Relaxed surfaces of BeSnAs2 (I-42d)

Miller indices refer to the conventional cell with roughly a = 5.6 Å, c = 11.2 Å. A slab's termination, or an adsorbate's site, needn't be the most stable one. Unless it was free, the lattice is the bulk crystal's, which may come from another functional.

A (112) slab (16 As, 8 Be and 8 Sn atoms), relaxed in r2SCAN with the first 16 atoms held:
32
Lattice="6.9021 0 0 0 7.9369 0 0 0 25.0032" pbc="T T F"
As 2.416 3.76 10.387
As 5.867 6.161 10.387
As 2.176 0.209 10.728
As 5.627 1.776 10.728
Be 0 0 11.369
Be 3.451 1.984 11.369
Sn 0 3.968 11.369
Sn 3.451 5.953 11.369
As 3.585 2.193 13.634
As 0.134 7.728 13.634
As 6.796 4.177 13.975
As 3.345 5.744 13.975
Sn 4.62 0 14.616
Sn 1.169 1.984 14.616
Be 4.62 3.968 14.616
Be 1.169 5.953 14.616
As 0.481 2.156 6.945
As 3.932 7.765 6.945
Be 1.328 3.897 8
Be 4.779 6.024 8
Sn 1.639 0.102 8.138
Sn 5.09 1.882 8.138
As 3.538 4.098 8.053
As 0.087 5.823 8.053
As 4.889 3.863 16.824
As 1.438 6.058 16.824
As 4.654 0.119 17.228
As 1.203 1.865 17.228
Be 2.431 0.019 17.256
Be 5.882 1.965 17.256
Sn 2.578 4.022 18.19
Sn 6.029 5.899 18.19

A (110) slab (12 As, 6 Be and 6 Sn atoms), relaxed in r2SCAN:
24
Lattice="6.9021 0 0 -2.3386 6.4938 0 0 0 24.6185" pbc="T T F"
As -1.296 5.522 7.064
As 3.472 2.692 7.248
Sn 3.249 0.224 7.739
Be 5.487 3.405 7.828
As 0.17 2.565 9.124
Be 2.373 3.152 9.241
Sn -2.288 6.453 9.307
As 2.233 5.413 9.544
As 3.374 2.215 11.081
Sn -1.107 3.19 11.335
Be 1.17 6.441 11.337
As -1.009 5.802 11.515
As 2.442 5.802 13.104
Sn 2.344 3.19 13.284
Be -2.281 6.441 13.281
As -0.077 2.215 13.538
As -1.219 5.413 15.074
Sn 1.163 6.453 15.311
Be -1.078 3.152 15.377
As 3.621 2.565 15.495
Be 2.036 3.405 16.791
Sn 6.7 0.224 16.88
As 0.021 2.692 17.37
As 2.155 5.522 17.555

A (102) slab (24 As, 12 Be and 12 Sn atoms), relaxed in r2SCAN:
48
Lattice="5.6122 0 0 0 15.9232 0 0 0 24.6505" pbc="T T F"
As 1.389 4.209 7.033
As 1.628 7.938 7.113
As 1.1 15.873 7.189
As 1.239 11.619 7.253
Sn 2.527 2.011 7.765
Be 2.528 6.035 7.768
Be 2.524 9.861 7.786
Sn 2.491 13.732 7.755
As 4.29 10.177 9.102
Sn 0.128 7.993 9.185
Sn 0.083 4.045 9.336
Be 0.105 11.939 9.257
As 4.578 13.923 9.311
Be 0.084 15.906 9.31
As 4.011 6.027 9.385
As 4.349 1.792 9.579
As 1.491 0.208 11.108
As 1.778 3.998 11.343
Sn 2.888 9.931 11.312
As 1.181 11.937 11.301
Be 2.878 2.01 11.366
Be 2.89 5.999 11.374
Sn 2.886 13.921 11.351
As 1.444 7.76 11.478
As 4.25 6.209 13.173
Sn 0.079 0.048 13.3
As 3.988 2.032 13.349
Sn 0.082 4.038 13.338
Be 0.084 7.971 13.276
As 4.584 9.972 13.308
Be 0.072 11.96 13.284
As 4.297 13.761 13.543
As 1.543 12.177 15.072
As 1.772 0.047 15.34
As 1.205 7.943 15.265
Sn 2.89 9.924 15.315
Be 2.89 13.987 15.341
Be 2.911 2.031 15.394
As 1.483 3.792 15.549
Sn 2.934 5.977 15.466
Sn 5.297 0.238 16.896
Be 5.33 4.109 16.865
Be 5.334 7.935 16.882
Sn 5.333 11.959 16.885
As 4.045 2.351 17.398
As 4.434 6.032 17.538
As 3.907 14.02 17.462
As 4.196 9.76 17.618

A (001) slab (24 As, 12 Be and 12 Sn atoms), relaxed in r2SCAN:
48
Lattice="5.6122 0 0 0 11.2245 0 0 0 31.2213" pbc="T T F"
As 3.544 1.793 7.126
As 2.007 3.798 7.112
Sn 5.584 2.802 8.47
Sn 0.622 9.118 8.473
Be 3.055 0.452 8.842
Be 2.523 5.127 8.828
As 1.633 6.994 9.795
As 3.982 9.827 9.802
As 1.519 1.392 10.067
As 4.029 4.193 10.076
Be 2.818 8.395 11.241
Be 2.773 2.805 11.396
Sn 0.017 5.699 11.398
Sn 5.52 11.187 11.468
As 4.125 1.686 12.831
As 1.389 3.949 12.79
As 4.179 7.366 12.773
As 1.406 9.475 12.752
Be 5.578 2.812 14.188
Sn 2.802 5.634 14.19
Be 5.607 8.42 14.192
Sn 2.751 11.193 14.225
As 1.049 1.403 15.611
As 4.492 4.221 15.607
As 1.09 7.015 15.611
As 4.492 9.81 15.614
Sn 2.751 2.838 16.996
Be 5.607 5.61 17.03
Sn 2.802 8.397 17.031
Be 5.578 11.219 17.033
As 4.125 1.12 18.39
As 4.179 6.664 18.448
As 1.389 10.082 18.431
As 1.406 4.555 18.47
Be 2.773 0.001 19.826
Sn 5.52 2.844 19.753
Sn 0.017 8.331 19.823
Be 2.818 5.636 19.98
As 4.029 9.837 21.146
As 1.519 1.414 21.154
As 3.982 4.203 21.419
As 1.633 7.037 21.426
Be 3.055 2.354 22.379
Be 2.523 8.904 22.393
Sn 0.622 4.913 22.748
Sn 5.584 0.004 22.751
As 3.544 1.013 24.095
As 2.007 10.232 24.109

A (111) slab (24 As, 12 Be and 12 Sn atoms), relaxed in r2SCAN with the first 19 atoms held:
48
Lattice="7.9369 0 0 -3.9685 11.9711 0 0 0 25.2411" pbc="T T F"
Be 0 6.643 10.613
Sn 3.968 6.643 10.613
As 4.177 2.059 10.884
As -0.209 1.921 11.278
Sn 1.984 3.322 11.549
Be 5.953 3.322 11.549
As -2.193 10.708 11.82
As 2.193 10.57 12.214
Be 0 0 12.485
Sn 3.968 0 12.485
As 0.209 7.387 12.756
As 3.76 7.248 13.15
Sn -1.984 8.649 13.421
Be 1.984 8.649 13.421
As 5.744 4.065 13.692
As 2.193 3.927 14.086
Sn 0 5.328 14.357
Be 3.968 5.328 14.357
As 0.209 0.743 14.628
As 0.192 3.263 7.078
As 3.703 3.089 7.257
As 1.739 11.924 7.963
Sn 5.88 4.068 8.079
Be 1.959 4.09 8.18
Sn -0.057 1.19 8.697
Be 4.006 1.297 8.717
As -1.751 11.891 8.784
As 4.133 8.605 8.914
As -0.224 8.592 9.645
Be -2.054 9.856 9.624
Sn 1.997 9.941 9.623
As 1.771 5.388 9.958
As 6.157 5.252 10.373
As 3.703 0.614 15.026
Be 1.929 2.045 15.349
Sn 5.944 1.978 15.276
As 1.849 9.373 15.603
Be -0.026 10.493 15.738
As -1.88 9.301 15.988
As 4.001 6.181 16.518
Sn 3.892 10.841 16.498
Be -1.98 7.165 16.647
As -0.155 5.971 16.892
Be -0.062 3.832 17.474
Sn 3.868 3.814 17.522
As 1.703 2.487 17.615
Sn 1.912 7.552 17.581
As 6.097 2.504 17.836

A (211) slab (40 As, 20 Be and 20 Sn atoms), relaxed in r2SCAN with the first 30 atoms held:
80
Lattice="10.5182 0 0 -0.0746 13.8039 0 0 0 26.5791" pbc="T T F"
As 6.492 6.775 11.299
As 6.455 13.677 11.299
Sn 2.227 5.745 11.476
Sn 2.19 12.647 11.476
As 3.083 1.263 12.04
As 3.045 8.165 12.04
Sn 8.984 6.894 12.089
Sn 8.946 13.796 12.089
As 9.996 2.413 12.266
As 9.959 9.315 12.266
Be 5.259 1.141 12.701
As 5.92 3.32 12.75
Be 5.222 8.043 12.701
As 5.882 10.222 12.75
Be 1.497 2.29 13.314
Be 1.46 9.192 13.314
As 2 4.469 13.749
As 1.963 11.371 13.749
Sn 8.254 3.439 13.926
Sn 8.216 10.341 13.926
Sn 4.492 4.588 14.539
As 9.072 5.859 14.49
Sn 4.455 11.49 14.539
As 9.034 12.761 14.49
As 5.505 0.107 14.716
As 5.467 7.009 14.716
As 1.428 1.014 15.2
Be 0.73 5.737 15.151
As 1.391 7.916 15.2
Be 0.693 12.639 15.151
As 8.635 6.966 7.233
As 1.23 11.639 7.19
As 4.059 0.821 7.659
As 4.491 8.066 7.689
As 7.824 12.329 7.655
Be 3.006 12.625 8.17
Be 10.014 12.644 8.157
Sn 9.264 4.555 8.299
As 0.212 2.236 8.481
Be 10.269 7.772 8.458
Be 4.098 6.199 8.565
As 0.711 9.712 8.687
Sn 6.5 0.599 8.785
Sn 6.856 8.102 8.949
Sn 2.731 2.152 9.483
As 7.387 3.169 9.532
As 7.651 10.674 9.542
Sn 3.069 9.19 9.637
As 3.931 4.537 9.866
As 4.009 11.595 9.857
As 0.015 6.158 10.08
Be 9.396 2.575 10.208
Be 9.775 10.437 10.319
As 10.389 12.609 10.348
Be 6.005 4.53 10.84
Be 6.023 11.52 10.905
Be 7.475 6.864 15.835
Be 7.426 13.769 15.784
As 7.994 2.163 16.197
As 8.065 9.055 16.258
Sn 3.739 1.127 16.402
Sn 3.701 7.986 16.425
As 4.565 3.615 16.981
Sn 0.089 9.254 17.013
As 4.602 10.432 16.962
As 0.885 4.316 17.118
Sn 10.43 1.823 17.196
Be 6.818 3.774 17.191
Be 6.81 10.639 17.179
As 0.941 11.726 17.224
Be 3.087 11.85 17.74
Be 2.88 4.905 17.758
As 7.567 12.596 17.781
As 7.232 5.817 17.906
Sn 9.747 5.904 18.217
As 3.087 6.882 18.747
As 3.528 13.771 18.718
Sn 6.178 0.646 18.947
Sn 9.969 13.17 19.005
As 0.801 7.775 19.17

A (116) slab (28 As, 14 Be and 14 Sn atoms), relaxed in r2SCAN with the first 24 atoms held:
56
Lattice="7.9369 0 0 0 13.1768 0 0 0 24.9991" pbc="T T F"
Be 0 6.006 10.541
Sn 3.968 6.006 10.541
Be 1.984 12.594 10.541
Sn 5.953 12.594 10.541
As 5.744 2.004 10.877
As 4.177 8.592 10.877
As 2.193 1.627 11.056
As 7.728 8.215 11.056
Sn 0 2.42 12.242
Be 3.968 2.42 12.242
Sn 1.984 9.009 12.242
Be 5.953 9.009 12.242
As 0.209 5.007 12.578
As 1.776 11.595 12.578
As 3.76 4.629 12.757
As 6.161 11.218 12.757
Be 1.984 5.423 13.943
Sn 5.953 5.423 13.943
Be 0 12.011 13.943
Sn 3.968 12.011 13.943
As 4.177 1.421 14.279
As 5.744 8.009 14.279
As 7.728 1.044 14.458
As 2.193 7.632 14.458
As 4.113 2.742 7.335
As 5.808 9.33 7.335
As 7.696 2.429 7.381
As 2.225 9.017 7.381
Sn 4.915 0.324 7.487
Sn 5.006 6.912 7.487
Be 7.448 0.356 7.781
Be 2.473 6.944 7.781
Sn 1.921 2.866 8.715
Sn 0.064 9.454 8.715
Be 5.955 3.012 8.753
Be 3.966 9.6 8.753
As 1.758 5.484 9.236
As 0.226 12.073 9.236
As 6.163 5.269 9.281
As 3.758 11.857 9.281
Be 5.863 1.69 15.669
Sn 2.013 1.761 15.714
Be 4.058 8.278 15.669
Sn 7.909 8.35 15.714
As 1.7 4.423 16.04
As 0.284 11.012 16.04
As 6.083 3.91 16.172
As 3.838 10.498 16.172
Be 7.7 5.181 16.91
Be 2.222 11.77 16.91
Sn 3.992 5.218 16.993
Sn 5.929 11.806 16.993
As 5.147 0.878 17.837
As 4.774 7.466 17.837
As 2.692 0.507 17.928
As 7.229 7.095 17.928

A (114) slab (20 As, 10 Be and 10 Sn atoms), relaxed in r2SCAN with the first 16 atoms held:
40
Lattice="7.9369 0 0 3.9685 9.7409 0 0 0 24.8749" pbc="T T F"
As 4.177 9.153 10.591
Sn 3.968 6.548 10.712
Be 7.937 6.548 10.712
As 7.728 8.813 10.833
As 5.744 2.666 11.741
Be 1.984 0.06 11.862
Sn 5.953 0.06 11.862
As 2.193 2.326 11.983
As 8.146 5.919 12.892
Be 3.968 3.314 13.013
Sn 7.937 3.314 13.013
As 3.76 5.579 13.134
As 5.744 9.173 14.042
Sn 5.953 6.568 14.163
Be 9.921 6.568 14.163
As 10.13 8.833 14.284
As 5.933 9.158 6.918
As 10.143 8.85 7.044
Sn 5.065 6.847 7.541
Be 10.486 6.898 7.792
As 4.274 2.592 8.116
Be 4.032 9.674 8.06
Sn 8.069 9.71 8.344
As 7.777 1.983 8.87
Sn 2.132 3.145 9.46
As 9.692 5.787 9.485
Be 5.946 3.208 9.553
As 6.188 5.563 9.61
As 3.958 2.697 15.218
Be 0.06 0.078 15.325
Sn 3.946 0.081 15.346
As 7.808 2.365 15.473
Be 5.909 3.369 15.91
As 9.598 5.919 16.358
As 6.035 5.495 16.615
Sn 1.957 3.237 17.011
Be 7.696 6.882 17.046
Sn 3.91 6.977 17.098
As 4.78 9.3 17.603
As 7.229 8.929 17.733

A (213) slab (20 As, 10 Be and 10 Sn atoms), relaxed in r2SCAN with the first 15 atoms held:
40
Lattice="6.9021 0 0 2.2817 12.3402 0 0 0 24.3508" pbc="T T F"
Sn 4.62 6.803 10.424
Sn 8.071 8.717 10.946
As 6.796 11.002 10.904
As 1.064 0.173 11.317
As 4.755 2.177 11.509
Be 4.62 10.632 11.468
Be 5.79 0.206 11.99
As 1.304 4.494 12.141
Sn 2.339 2.12 12.512
Sn 5.79 4.034 13.034
As 4.515 6.319 12.993
As 7.966 7.83 13.405
Be 2.339 5.949 13.556
As 4.755 9.834 13.598
Be 5.79 7.863 14.078
As 5.601 9.789 6.796
As 2.403 11.593 7.236
As 3.583 1.548 7.852
Be 6.378 8.272 7.976
Be 3.765 10.024 8.015
Sn 6.905 11.526 8.283
Sn 1.214 1.032 8.792
As 6.74 3.223 9.155
Be 4.541 2.985 9.289
As 3.344 4.861 9.28
As 7.05 6.839 9.408
Be 1.208 4.824 9.866
As 3.587 9.173 10.062
As 8.078 12.147 14.244
Sn 2.301 9.794 14.57
Be 6.983 1.442 15.131
As 2.303 1.531 15.087
Sn 5.796 11.469 15.532
As 5.768 3.239 15.55
Be 3.567 3.268 15.637
As 2.454 5.156 15.7
As 6.273 7.411 16.239
Sn 3.478 7.293 16.851
As 8.202 8.893 16.998
Sn 7.085 4.973 17.204

A (213) slab (20 As, 10 Be and 10 Sn atoms), relaxed in r2SCAN with the first 15 atoms held:
40
Lattice="6.9021 0 0 2.2817 12.3402 0 0 0 24.3508" pbc="T T F"
Sn 4.62 6.803 10.424
Sn 8.071 8.717 10.946
As 6.796 11.002 10.904
As 1.064 0.173 11.317
As 4.755 2.177 11.509
Be 4.62 10.632 11.468
Be 5.79 0.206 11.99
As 1.304 4.494 12.141
Sn 2.339 2.12 12.512
Sn 5.79 4.034 13.034
As 4.515 6.319 12.993
As 7.966 7.83 13.405
Be 2.339 5.949 13.556
As 4.755 9.834 13.598
Be 5.79 7.863 14.078
As 5.598 9.79 6.796
As 2.402 11.596 7.237
As 3.582 1.551 7.87
Be 6.38 8.27 7.97
Be 3.766 10.029 8.018
Sn 6.904 11.526 8.282
Sn 1.208 1.037 8.794
As 6.734 3.229 9.151
Be 4.535 2.988 9.303
As 3.339 4.864 9.281
As 7.048 6.839 9.408
Be 1.198 4.83 9.857
As 3.586 9.173 10.062
As 8.074 12.156 14.249
Sn 2.294 9.801 14.567
As 2.301 1.541 15.092
Be 6.984 1.451 15.136
Sn 5.791 11.474 15.535
Be 3.574 3.274 15.64
As 5.775 3.252 15.555
As 2.444 5.151 15.704
As 6.26 7.438 16.263
Sn 3.443 7.371 16.725
As 8.145 8.912 17.006
Sn 7.087 4.985 17.214

A (101) slab (24 As, 12 Be and 12 Sn atoms), relaxed in r2SCAN with the first 24 atoms held:
48
Lattice="6.9021 0 0 -2.3386 10.2549 0 0 0 29.986" pbc="T T F"
Be 4.62 1.015 11.538
Be 0 6.143 11.538
As 3.345 2.795 12.166
As -1.275 7.923 12.166
Be 1.169 2.551 12.794
Be 3.451 7.679 12.794
As 0.134 4.547 13.158
As 2.416 9.675 13.158
Sn 4.62 4.087 14.051
Sn 0 9.214 14.051
As 1.304 1.279 14.679
As 3.585 6.406 14.679
Sn 5.79 0.495 15.307
Sn 1.169 5.623 15.307
As 4.515 2.598 16.2
As -0.106 7.726 16.2
Be 2.339 2.031 16.564
Be 4.62 7.158 16.564
As 1.064 3.811 17.192
As 3.345 8.938 17.192
Be 5.79 3.566 17.82
Be 1.169 8.694 17.82
As 2.473 0.435 18.184
As 4.755 5.563 18.184
As 1.188 6.581 7.295
As 2.138 4.388 7.871
As 4.828 8.702 8.01
Be -0.808 6.891 8.238
Sn 2.43 8.206 9.025
Sn 0.243 3.294 9.31
As 3.703 0.314 9.546
As -1.197 5.355 9.722
Sn -0.996 9.671 10.184
Sn 3.28 4.662 10.335
As -0.053 1.481 11.142
As 2.144 6.785 11.226
Sn 2.356 5.045 19.095
Sn -2.247 10.229 19.077
As 5.863 2.26 19.666
As 1.191 7.372 19.713
Sn -1.267 6.681 20.431
Sn 3.644 1.016 20.478
Be 2.394 8.766 20.885
As 2.271 3.315 21.201
Be -0.012 3.432 21.229
As 4.522 8.908 21.344
Be 4.039 4.227 21.955
As -0.982 5.014 22.445
